Relaxed surfaces of Te12Na4Rb2Ba6Sr3 (P4/mmm)

Miller indices refer to the conventional cell with roughly a = 4.9 Å, c = 43.9 Å. A slab's termination, or an adsorbate's site, needn't be the most stable one. Unless it was free, the lattice is the bulk crystal's, which may come from another functional.

A (001) slab (6 Ba, 4 Na, 2 Rb, 3 Sr and 12 Te atoms), relaxed in r2SCAN+rVV10 with the first 19 atoms held:
27
Lattice="4.8982 0 0 0 4.8982 0 0 0 56.1357" pbc="T T F"
Te 0 0 12.743
Na 2.449 0 14.635
Na 0 2.449 14.635
Te 2.449 2.449 16.613
Rb 0 0 17.535
Ba 2.449 2.449 20.817
Te 0 0 20.975
Te 2.449 2.449 24.305
Ba 0 0 24.389
Ba 2.449 2.449 27.812
Te 0 0 27.87
Sr 0 0 31.213
Te 2.449 2.449 31.226
Te 0 0 34.501
Sr 2.449 2.449 34.501
Sr 0 0 37.79
Te 2.449 2.449 37.776
Te 0 0 41.132
Ba 2.449 2.449 41.191
Rb 0 0 7.793
Te 2.449 2.449 8.96
Na 2.449 0 10.889
Na 0 2.449 10.889
Ba 0 0 44.689
Te 2.449 2.449 44.697
Ba 2.449 2.449 48.14
Te 0 0 48.204

A (110) slab (18 Ba, 12 Na, 6 Rb, 9 Sr and 36 Te atoms), relaxed in r2SCAN+rVV10:
81
Lattice="6.9271 0 0 0 43.5171 0 0 0 26.2906" pbc="T T F"
Na 5.565 1.691 8.062
Na 1.362 41.827 8.062
Te 3.464 0 9.35
Rb 3.218 4.663 9.47
Rb 3.709 38.854 9.47
Te 6.691 3.924 9.564
Te 6.813 11.497 9.618
Te 3.394 15.102 9.628
Te 3.533 28.415 9.628
Te 0.114 32.02 9.618
Te 0.236 39.593 9.564
Ba 6.768 7.999 9.739
Te 3.308 8.141 9.664
Ba 3.351 11.573 9.713
Ba 6.855 15.029 9.703
Ba 0.072 28.488 9.703
Ba 3.576 31.944 9.713
Te 3.619 35.377 9.664
Ba 0.16 35.518 9.739
Te 6.894 18.472 9.782
Te 3.464 21.759 9.774
Te 0.033 25.045 9.782
Sr 3.429 18.45 9.903
Sr 0 21.759 9.912
Sr 3.498 25.067 9.903
Na 1.59 1.854 11.162
Na 5.337 41.663 11.162
Na 5.021 1.844 11.399
Na 1.906 41.673 11.399
Te 0 0 13.145
Te 3.262 3.705 13.145
Rb 6.745 4.612 13.145
Ba 3.322 7.897 13.145
Te 6.787 8.079 13.145
Te 3.356 11.465 13.145
Ba 6.82 11.539 13.145
Ba 3.394 14.985 13.145
Te 6.859 15.047 13.145
Te 3.431 18.444 13.145
Sr 6.893 18.42 13.145
Te 0 21.759 13.145
Sr 3.464 21.759 13.145
Sr 0.034 25.097 13.145
Te 3.496 25.073 13.145
Te 0.068 28.47 13.145
Ba 3.533 28.532 13.145
Ba 0.107 31.979 13.145
Te 3.571 32.052 13.145
Te 0.14 35.438 13.145
Ba 3.606 35.62 13.145
Rb 0.182 38.905 13.145
Te 3.665 39.812 13.145
Na 5.021 1.844 14.891
Na 1.906 41.673 14.891
Na 1.59 1.854 15.129
Na 5.337 41.663 15.129
Sr 3.429 18.45 16.388
Sr 0 21.759 16.379
Sr 3.498 25.067 16.388
Te 6.894 18.472 16.509
Te 3.464 21.759 16.516
Te 0.033 25.045 16.509
Ba 6.768 7.999 16.552
Te 3.308 8.141 16.626
Ba 3.351 11.573 16.577
Ba 6.855 15.029 16.587
Ba 0.072 28.488 16.587
Ba 3.576 31.944 16.577
Te 3.619 35.377 16.626
Ba 0.16 35.518 16.552
Te 6.691 3.924 16.727
Te 6.813 11.497 16.673
Te 3.394 15.102 16.663
Te 3.533 28.415 16.663
Te 0.114 32.02 16.673
Te 0.236 39.593 16.727
Rb 3.218 4.663 16.82
Rb 3.709 38.854 16.82
Te 3.464 0 16.941
Na 5.565 1.691 18.229
Na 1.362 41.827 18.229

A (112) slab (18 Ba, 12 Na, 6 Rb, 9 Sr and 36 Te atoms), relaxed in r2SCAN+rVV10 with the first 39 atoms held:
81
Lattice="6.9271 0 0 0 44.065 0 0 0 28.3652" pbc="T T F"
Ba 3.464 6.885 12.031
Te 0 7.041 12.056
Na 1.732 40.835 12.175
Na 5.195 40.835 12.175
Ba 3.464 30.93 12.352
Te 0 31.013 12.365
Te 3.464 10.33 12.58
Ba 0 10.412 12.593
Na 1.732 0.507 12.77
Na 5.195 0.507 12.77
Te 3.464 34.302 12.888
Ba 0 34.458 12.913
Ba 3.464 13.793 13.131
Te 0 13.85 13.14
Rb 3.464 37.698 13.429
Te 0 38.61 13.574
Sr 0 17.151 13.666
Te 3.464 17.165 13.668
Te 0 20.399 14.183
Sr 3.464 20.399 14.183
Te 3.464 42.432 14.183
Sr 0 23.647 14.7
Te 3.464 23.633 14.697
Te 0 2.188 14.791
Rb 3.464 3.1 14.936
Te 0 26.948 15.225
Ba 3.464 27.005 15.234
Ba 0 6.34 15.452
Te 3.464 6.496 15.477
Na 1.732 40.291 15.595
Na 5.195 40.291 15.595
Ba 0 30.386 15.772
Te 3.464 30.468 15.785
Te 0 9.785 16
Ba 3.464 9.868 16.013
Na 1.732 44.028 16.19
Na 5.195 44.028 16.19
Te 0 33.757 16.309
Ba 3.464 33.913 16.334
Rb 3.464 4.233 7.475
Te 0 3.502 7.944
Ba 0 7.275 8.645
Te 3.464 7.529 8.634
Te 0 10.839 9.097
Ba 3.464 10.902 9.178
Na 1.589 1.227 9.285
Na 5.338 1.227 9.285
Ba 0 14.3 9.716
Te 3.464 14.401 9.671
Te 0 17.686 10.342
Sr 3.464 17.645 10.452
Te 0 42.998 10.727
Te 3.464 20.92 10.846
Sr 0 20.891 10.978
Te 3.464 2.621 11.308
Te 0 24.142 11.365
Rb 0 3.66 11.484
Sr 3.464 24.145 11.489
Te 3.464 27.488 11.73
Ba 0 27.524 11.839
Ba 0 13.274 16.526
Te 3.464 13.311 16.636
Sr 3.464 16.654 16.876
Rb 0 37.138 16.882
Te 0 16.657 17.001
Te 3.464 38.177 17.057
Sr 0 19.907 17.387
Te 3.464 19.878 17.519
Te 0 41.865 17.639
Sr 3.464 23.153 17.913
Te 0 23.112 18.023
Ba 0 26.499 18.649
Te 3.464 26.397 18.694
Na 1.589 39.571 19.08
Na 5.338 39.571 19.08
Ba 3.464 29.896 19.187
Te 0 29.959 19.268
Te 3.464 33.269 19.732
Ba 0 33.523 19.72
Te 0 37.297 20.421
Rb 3.464 36.565 20.89

A (113) slab (24 Ba, 16 Na, 8 Rb, 12 Sr and 48 Te atoms), relaxed in r2SCAN+rVV10 with the first 69 atoms held:
108
Lattice="6.9271 0 0 3.4635 44.7404 0 0 0 33.3391" pbc="T T F"
Ba 3.464 6.245 12.295
Te 6.927 6.398 12.332
Na 5.195 44.57 12.544
Na 8.659 44.57 12.544
Rb 6.927 37.666 12.676
Te 6.927 23.545 12.865
Sr 3.464 23.558 12.868
Te 3.464 38.563 12.89
Te 3.464 9.638 13.105
Ba 6.927 9.719 13.125
Te 3.464 26.809 13.645
Ba 6.927 26.866 13.658
Te 6.927 42.327 13.789
Ba 3.464 13.048 13.92
Te 6.927 13.105 13.933
Ba 3.464 30.195 14.453
Te 6.927 30.277 14.472
Te 6.927 1.351 14.688
Te 3.464 16.369 14.713
Sr 6.927 16.356 14.71
Rb 3.464 2.249 14.902
Na 5.195 40.085 15.034
Na 8.659 40.085 15.034
Te 3.464 33.516 15.246
Ba 6.927 33.669 15.283
Sr 3.464 19.555 15.473
Te 6.927 19.555 15.473
Ba 6.927 5.44 15.664
Te 3.464 5.594 15.701
Na 5.195 43.765 15.913
Na 8.659 43.765 15.913
Rb 3.464 36.861 16.045
Te 3.464 22.74 16.234
Sr 6.927 22.753 16.237
Te 6.927 37.759 16.259
Te 6.927 8.833 16.474
Ba 3.464 8.914 16.494
Te 6.927 26.005 17.013
Ba 3.464 26.062 17.027
Te 3.464 41.523 17.158
Ba 6.927 12.244 17.289
Te 3.464 12.301 17.302
Ba 6.927 29.391 17.822
Te 3.464 29.472 17.841
Te 3.464 0.547 18.057
Sr 3.464 15.552 18.078
Te 6.927 15.565 18.082
Rb 6.927 1.444 18.271
Na 5.195 39.281 18.403
Na 8.659 39.281 18.403
Te 6.927 32.711 18.615
Ba 3.464 32.865 18.651
Te 3.464 18.751 18.842
Sr 6.927 18.751 18.842
Ba 3.464 4.636 19.033
Te 6.927 4.79 19.07
Na 5.195 42.961 19.282
Na 8.659 42.961 19.282
Rb 6.927 36.057 19.413
Sr 3.464 21.949 19.606
Te 6.927 21.936 19.603
Te 3.464 36.954 19.628
Te 3.464 8.029 19.843
Ba 6.927 8.11 19.862
Te 3.464 25.2 20.382
Ba 6.927 25.257 20.396
Te 6.927 40.719 20.527
Ba 3.464 11.439 20.657
Te 6.927 11.496 20.671
Rb 3.464 4.064 7.411
Te 6.927 3.316 7.928
Ba 6.927 6.92 8.957
Te 3.464 7.177 8.97
Na 1.608 0.973 9.084
Na 5.32 0.973 9.084
Te 6.927 10.44 9.686
Ba 3.464 10.491 9.763
Te 3.464 43.341 10.295
Te 3.464 13.939 10.519
Ba 6.927 13.831 10.559
Te 3.464 2.088 11.242
Te 6.927 17.158 11.449
Rb 6.927 3.072 11.512
Sr 3.464 17.104 11.551
Na 4.986 41.142 11.683
Na 8.869 41.142 11.683
Te 3.464 20.347 12.173
Sr 6.927 20.305 12.322
Sr 6.927 14.797 21.224
Ba 3.464 28.63 21.232
Te 6.927 28.705 21.235
Te 3.464 14.769 21.355
Na 5.326 38.321 21.751
Na 8.528 38.321 21.751
Sr 3.464 17.971 21.983
Te 6.927 17.943 22.117
Te 3.464 32.01 22.073
Ba 6.927 32.328 22.208
Sr 6.927 21.171 22.753
Te 3.464 21.091 22.858
Te 6.927 36.036 22.97
Rb 3.464 35.322 23.29
Ba 3.464 24.37 23.725
Te 6.927 24.326 23.792
Ba 6.927 27.776 24.52
Te 3.464 27.693 24.637
Ba 3.464 30.947 25.321
Te 6.927 31.101 25.437

A (001) slab (12 Ba, 8 Na, 4 Rb, 6 Sr and 24 Te atoms), relaxed in r2SCAN+rVV10:
54
Lattice="6.9271 0 0 0 6.9271 0 0 0 59.4171" pbc="T T F"
Te 0 0 7.897
Na 1.629 1.629 9.664
Na 5.298 1.629 9.664
Na 1.629 5.298 9.664
Na 5.298 5.298 9.664
Te 3.464 0 11.619
Te 0 3.464 11.619
Rb 0 0 12.557
Rb 3.464 3.464 12.625
Ba 3.464 0 15.91
Ba 0 3.464 15.91
Te 0 0 16.043
Te 3.464 3.464 16.07
Te 3.464 0 19.435
Te 0 3.464 19.435
Ba 0 0 19.503
Ba 3.464 3.464 19.518
Te 0 0 23.027
Ba 3.464 0 22.973
Ba 0 3.464 22.973
Te 3.464 3.464 23.034
Sr 0 0 26.398
Te 3.464 0 26.415
Te 0 3.464 26.415
Sr 3.464 3.464 26.402
Te 0 0 29.707
Sr 3.464 0 29.709
Sr 0 3.464 29.709
Te 3.464 3.464 29.71
Sr 0 0 33.016
Te 3.464 0 33.002
Te 0 3.464 33.002
Sr 3.464 3.464 33.019
Te 0 0 36.383
Ba 3.464 0 36.444
Ba 0 3.464 36.444
Te 3.464 3.464 36.391
Ba 0 0 39.899
Ba 3.464 3.464 39.914
Te 3.464 0 39.983
Te 0 3.464 39.983
Te 0 0 43.347
Te 3.464 3.464 43.374
Ba 3.464 0 43.507
Ba 0 3.464 43.507
Rb 0 0 46.792
Rb 3.464 3.464 46.86
Te 3.464 0 47.798
Te 0 3.464 47.798
Na 1.834 1.834 49.753
Na 5.093 1.834 49.753
Na 1.834 5.093 49.753
Na 5.093 5.093 49.753
Te 3.464 3.464 51.52

A (001) slab (12 Ba, 8 Na, 4 Rb, 6 Sr and 24 Te atoms), relaxed in r2SCAN+rVV10 with the first 29 atoms held:
54
Lattice="4.8982 0 0 0 4.8982 0 0 0 99.6528" pbc="T T F"
Ba 2.449 2.449 27.812
Te 0 0 27.87
Sr 0 0 31.213
Te 2.449 2.449 31.226
Te 0 0 34.501
Sr 2.449 2.449 34.501
Sr 0 0 37.79
Te 2.449 2.449 37.776
Te 0 0 41.132
Ba 2.449 2.449 41.191
Ba 0 0 44.614
Te 2.449 2.449 44.697
Te 0 0 48.028
Ba 2.449 2.449 48.186
Rb 0 0 51.467
Te 2.449 2.449 52.39
Na 2.449 0 54.368
Na 0 2.449 54.368
Te 0 0 56.26
Na 2.449 0 58.152
Na 0 2.449 58.152
Te 2.449 2.449 60.13
Rb 0 0 61.053
Ba 2.449 2.449 64.334
Te 0 0 64.492
Te 2.449 2.449 67.822
Ba 0 0 67.906
Ba 2.449 2.449 71.329
Te 0 0 71.387
Rb 0 0 7.75
Te 2.449 2.449 8.917
Na 2.449 0 10.846
Na 0 2.449 10.846
Te 0 0 12.707
Na 2.449 0 14.563
Na 0 2.449 14.563
Te 2.449 2.449 16.497
Rb 0 0 17.438
Ba 2.449 2.449 20.746
Te 0 0 20.895
Ba 0 0 24.348
Te 2.449 2.449 24.272
Sr 0 0 74.758
Te 2.449 2.449 74.772
Te 0 0 78.068
Sr 2.449 2.449 78.064
Sr 0 0 81.38
Te 2.449 2.449 81.354
Te 0 0 84.759
Ba 2.449 2.449 84.789
Ba 0 0 88.304
Te 2.449 2.449 88.301
Ba 2.449 2.449 91.748
Te 0 0 91.819
